Relaxed structures from a DFT study of the bcc Mo(110) / 3 atomic planes of Ta-terminated rock-salt TaN(111) / bcc Mo(110) junction

They can include metastable forms and reference structures, such as a clean host or a free molecule. Learned potentials proposed many of the starting structures, and made any amorphous part.

The stack (Mo60N5Ta10), relaxed in r2SCAN under constraints:
75
Lattice="5.4331 0 0 -2.7166 7.7359 0 0 0 39" pbc="T T F"
Mo 0.906 1.289 6.5
Mo 3.622 1.289 6.5
Mo 0 3.868 6.5
Mo 2.717 3.868 6.5
Mo -0.906 6.447 6.5
Mo 1.811 6.447 6.5
Mo 0 0 8.73
Mo 2.717 0 8.73
Mo -0.906 2.579 8.73
Mo 1.811 2.579 8.73
Mo -1.811 5.157 8.73
Mo 0.906 5.157 8.73
Mo 0.907 1.289 10.965
Mo 3.624 1.29 10.958
Mo 0.004 3.867 10.968
Mo 2.72 3.872 10.963
Mo -0.908 6.447 10.963
Mo 1.81 6.449 10.97
Mo 2.708 0.007 13.187
Mo 5.425 0.002 13.184
Mo -0.903 2.577 13.186
Mo 1.832 2.566 13.179
Mo 0.901 5.163 13.186
Mo 3.618 5.158 13.2
Mo 0.945 1.294 15.418
Mo 3.595 1.289 15.438
Mo 0.057 3.785 15.383
Mo 2.796 3.95 15.431
Mo -0.984 6.414 15.449
Mo 1.717 6.502 15.45
Ta -0.386 1.343 17.842
Ta 2.255 2.831 17.761
Ta -0.443 4.498 17.834
Ta -0.291 7.557 17.775
Ta 2.44 5.916 17.904
N 4.112 2.907 19.021
N 1.365 4.36 18.997
N 1.447 1.339 19.072
N -1.189 6.054 19.147
N 1.497 7.505 19.124
Ta 3.169 4.497 20.241
Ta 3.28 1.334 20.302
Ta 0.618 5.914 20.312
Ta 0.468 2.857 20.37
Ta -2.079 7.583 20.383
Mo 1.952 1.387 22.727
Mo 4.735 1.392 22.707
Mo 3.897 3.916 22.694
Mo 1.164 4.002 22.696
Mo 2.818 6.465 22.714
Mo 0.124 6.632 22.763
Mo 1.996 5.259 24.945
Mo 1.065 0.115 24.966
Mo 3.8 0.104 24.959
Mo 0.189 2.674 24.958
Mo 2.906 2.678 24.961
Mo -0.721 5.253 24.959
Mo 1.99 1.392 27.18
Mo 4.707 1.391 27.187
Mo 1.089 3.97 27.182
Mo 3.804 3.967 27.176
Mo 0.177 6.549 27.177
Mo 2.894 6.545 27.182
Mo 1.086 0.102 29.415
Mo 3.803 0.102 29.415
Mo 0.18 2.681 29.415
Mo 2.897 2.681 29.415
Mo -0.725 5.259 29.415
Mo 1.992 5.259 29.415
Mo 1.992 1.391 31.646
Mo 4.708 1.391 31.646
Mo 1.086 3.97 31.646
Mo 3.803 3.97 31.646
Mo 0.18 6.549 31.646
Mo 2.897 6.549 31.646

The stack (Mo60N5Ta10), relaxed in r2SCAN under constraints:
75
Lattice="5.4331 0 0 -2.7166 7.7359 0 0 0 39" pbc="T T F"
Mo 0.906 1.289 6.5
Mo 3.622 1.289 6.5
Mo 0 3.868 6.5
Mo 2.717 3.868 6.5
Mo -0.906 6.447 6.5
Mo 1.811 6.447 6.5
Mo 0 0 8.73
Mo 2.717 0 8.73
Mo -0.906 2.579 8.73
Mo 1.811 2.579 8.73
Mo -1.811 5.157 8.73
Mo 0.906 5.157 8.73
Mo 0.908 1.287 10.97
Mo 3.623 1.29 10.957
Mo 0.001 3.867 10.967
Mo 2.718 3.872 10.965
Mo -0.907 6.446 10.964
Mo 1.809 6.45 10.969
Mo 2.719 0.001 13.198
Mo 5.426 0.003 13.179
Mo 1.836 2.56 13.18
Mo 4.528 2.577 13.193
Mo 0.896 5.17 13.185
Mo 3.614 5.163 13.201
Mo 0.973 1.291 15.427
Mo 0.003 3.755 15.378
Mo 2.755 3.978 15.428
Mo -0.957 6.442 15.441
Mo 3.64 1.299 15.452
Mo 1.717 6.463 15.468
Ta 2.587 2.932 17.819
Ta -0.044 4.709 17.787
Ta -0.092 7.67 17.766
Ta -0.159 1.482 17.871
Ta 2.683 6.077 17.899
N -1.04 2.995 18.998
N 1.705 7.652 19.044
N 1.659 1.481 19.108
N 1.75 4.56 19.079
N -0.928 6.164 19.169
Ta 0.715 3.119 20.27
Ta 3.61 4.529 20.253
Ta -1.902 7.676 20.321
Ta 3.432 1.387 20.375
Ta 0.893 6.153 20.412
Mo 1.2 2.394 22.74
Mo 3.932 2.54 22.707
Mo 0.175 4.994 22.711
Mo 2.896 5.108 22.719
Mo -0.613 7.631 22.722
Mo 2.036 7.627 22.741
Mo -0.657 3.765 24.95
Mo 0.253 1.18 24.966
Mo 2.981 1.172 24.969
Mo 2.056 3.764 24.97
Mo -1.563 6.34 24.972
Mo 1.142 6.348 24.965
Mo 1.156 2.47 27.182
Mo 3.874 2.473 27.19
Mo 0.247 5.046 27.192
Mo 2.963 5.051 27.182
Mo -0.657 7.626 27.191
Mo 2.06 7.63 27.191
Mo 0.249 1.183 29.423
Mo 2.965 1.183 29.423
Mo -0.657 3.761 29.423
Mo 2.06 3.761 29.423
Mo -1.562 6.34 29.423
Mo 1.154 6.34 29.423
Mo 1.154 2.472 31.653
Mo 3.871 2.472 31.653
Mo 0.249 5.051 31.653
Mo 2.965 5.051 31.653
Mo -0.657 7.629 31.653
Mo 2.06 7.629 31.653

The stack (Mo60N5Ta10), relaxed in r2SCAN under constraints:
75
Lattice="5.4331 0 0 -2.7166 7.7359 0 0 0 39" pbc="T T F"
Mo 0.906 1.289 6.5
Mo 3.622 1.289 6.5
Mo 0 3.868 6.5
Mo 2.717 3.868 6.5
Mo -0.906 6.447 6.5
Mo 1.811 6.447 6.5
Mo 0 0 8.73
Mo 2.717 0 8.73
Mo -0.906 2.579 8.73
Mo 1.811 2.579 8.73
Mo -1.811 5.157 8.73
Mo 0.906 5.157 8.73
Mo 0.905 1.291 10.964
Mo 3.622 1.29 10.962
Mo 0.002 3.87 10.963
Mo 2.721 3.866 10.973
Mo -0.906 6.447 10.969
Mo 1.809 6.446 10.965
Mo 2.71 0.003 13.19
Mo 5.415 0.012 13.179
Mo -0.895 2.574 13.194
Mo 1.812 2.58 13.183
Mo -1.802 5.152 13.188
Mo 0.908 5.152 13.205
Mo 0.85 1.285 15.441
Mo 3.63 1.287 15.423
Mo 2.796 3.825 15.447
Mo 1.754 6.364 15.434
Mo -0.943 6.541 15.401
Mo 0.064 3.904 15.452
Ta -0.738 2.704 17.741
Ta 2.084 1.182 17.838
Ta 2.165 7.456 17.785
Ta 1.961 4.308 17.895
Ta -0.608 5.731 17.876
N 3.808 4.26 19.04
N 3.954 1.198 19.108
N 1.164 2.729 19.074
N 1.152 5.924 19.088
N -1.539 7.271 19.061
Ta 0.368 1.151 20.253
Ta 0.245 4.277 20.31
Ta 0.221 7.463 20.272
Ta 3.067 2.755 20.407
Ta 2.881 5.738 20.363
Mo -0.469 1.633 22.7
Mo 2.263 1.555 22.695
Mo -1.303 4.171 22.724
Mo 1.478 4.173 22.707
Mo 0.553 6.653 22.747
Mo -2.144 6.83 22.714
Mo 1.419 0.306 24.942
Mo 4.129 0.306 24.959
Mo 0.515 2.878 24.964
Mo 3.222 2.883 24.953
Mo 2.345 5.445 24.968
Mo -0.383 5.454 24.957
Mo -0.393 1.591 27.174
Mo 2.325 1.587 27.184
Mo -1.295 4.168 27.184
Mo 1.422 4.166 27.182
Mo -2.199 6.748 27.182
Mo 0.516 6.747 27.177
Mo 1.422 0.3 29.415
Mo 4.138 0.3 29.415
Mo 0.516 2.878 29.415
Mo 3.233 2.878 29.415
Mo -0.389 5.457 29.415
Mo 2.327 5.457 29.415
Mo -0.389 1.589 31.646
Mo 2.327 1.589 31.646
Mo -1.295 4.168 31.646
Mo 1.422 4.168 31.646
Mo -2.2 6.746 31.646
Mo 0.516 6.746 31.646

One of the parted halves (Mo30N5Ta10), relaxed in r2SCAN with the first 12 atoms held:
45
Lattice="5.4331 0 0 -2.7166 7.7359 0 0 0 39" pbc="T T F"
Mo 0.906 1.289 6.5
Mo 3.622 1.289 6.5
Mo 0 3.868 6.5
Mo 2.717 3.868 6.5
Mo -0.906 6.447 6.5
Mo 1.811 6.447 6.5
Mo 0 0 8.73
Mo 2.717 0 8.73
Mo -0.906 2.579 8.73
Mo 1.811 2.579 8.73
Mo -1.811 5.157 8.73
Mo 0.906 5.157 8.73
Mo 0.907 1.29 10.962
Mo 3.623 1.292 10.962
Mo 0.005 3.866 10.97
Mo 2.721 3.872 10.963
Mo -0.908 6.446 10.964
Mo 1.811 6.448 10.968
Mo 2.702 0.009 13.18
Mo 5.423 0.002 13.188
Mo -0.904 2.582 13.187
Mo 1.823 2.571 13.189
Mo -1.808 5.153 13.197
Mo 0.914 5.154 13.186
Mo 0.924 1.289 15.415
Mo 3.571 1.283 15.433
Mo 0.08 3.808 15.429
Mo -0.968 6.376 15.425
Mo 1.754 6.528 15.416
Mo 2.786 3.918 15.458
Ta 2.079 2.725 17.75
Ta 4.874 1.171 17.84
Ta -0.475 7.481 17.765
Ta -0.696 4.33 17.9
Ta 2.214 5.742 17.894
N 3.963 2.688 19.014
N 1.149 4.269 19.029
N 1.258 1.185 19.077
N -1.414 5.965 19.078
N 1.257 7.358 19.065
Ta 3.027 4.258 20.22
Ta 3.038 1.221 20.258
Ta 0.351 2.751 20.261
Ta 0.34 5.842 20.265
Ta -2.38 7.38 20.252

One of the parted halves (Mo30), relaxed in r2SCAN with the first 12 atoms held:
30
Lattice="5.4331 0 0 -2.7166 7.7359 0 0 0 39" pbc="T T F"
Mo 0.249 1.183 29.423
Mo 2.965 1.183 29.423
Mo -0.657 3.761 29.423
Mo 2.06 3.761 29.423
Mo -1.562 6.34 29.423
Mo 1.154 6.34 29.423
Mo 1.154 2.472 31.653
Mo 3.871 2.472 31.653
Mo 0.249 5.051 31.653
Mo 2.965 5.051 31.653
Mo -0.657 7.629 31.653
Mo 2.06 7.629 31.653
Mo 1.155 2.471 22.827
Mo 3.871 2.472 22.825
Mo 0.248 5.05 22.826
Mo 2.965 5.05 22.826
Mo -0.657 7.628 22.826
Mo 2.059 7.629 22.826
Mo 0.249 1.183 24.949
Mo 2.965 1.183 24.949
Mo -0.657 3.761 24.949
Mo 2.06 3.761 24.949
Mo -1.562 6.34 24.949
Mo 1.154 6.34 24.949
Mo 1.154 2.472 27.192
Mo 3.871 2.472 27.192
Mo 0.249 5.051 27.192
Mo 2.965 5.05 27.192
Mo -0.657 7.629 27.192
Mo 2.06 7.629 27.192
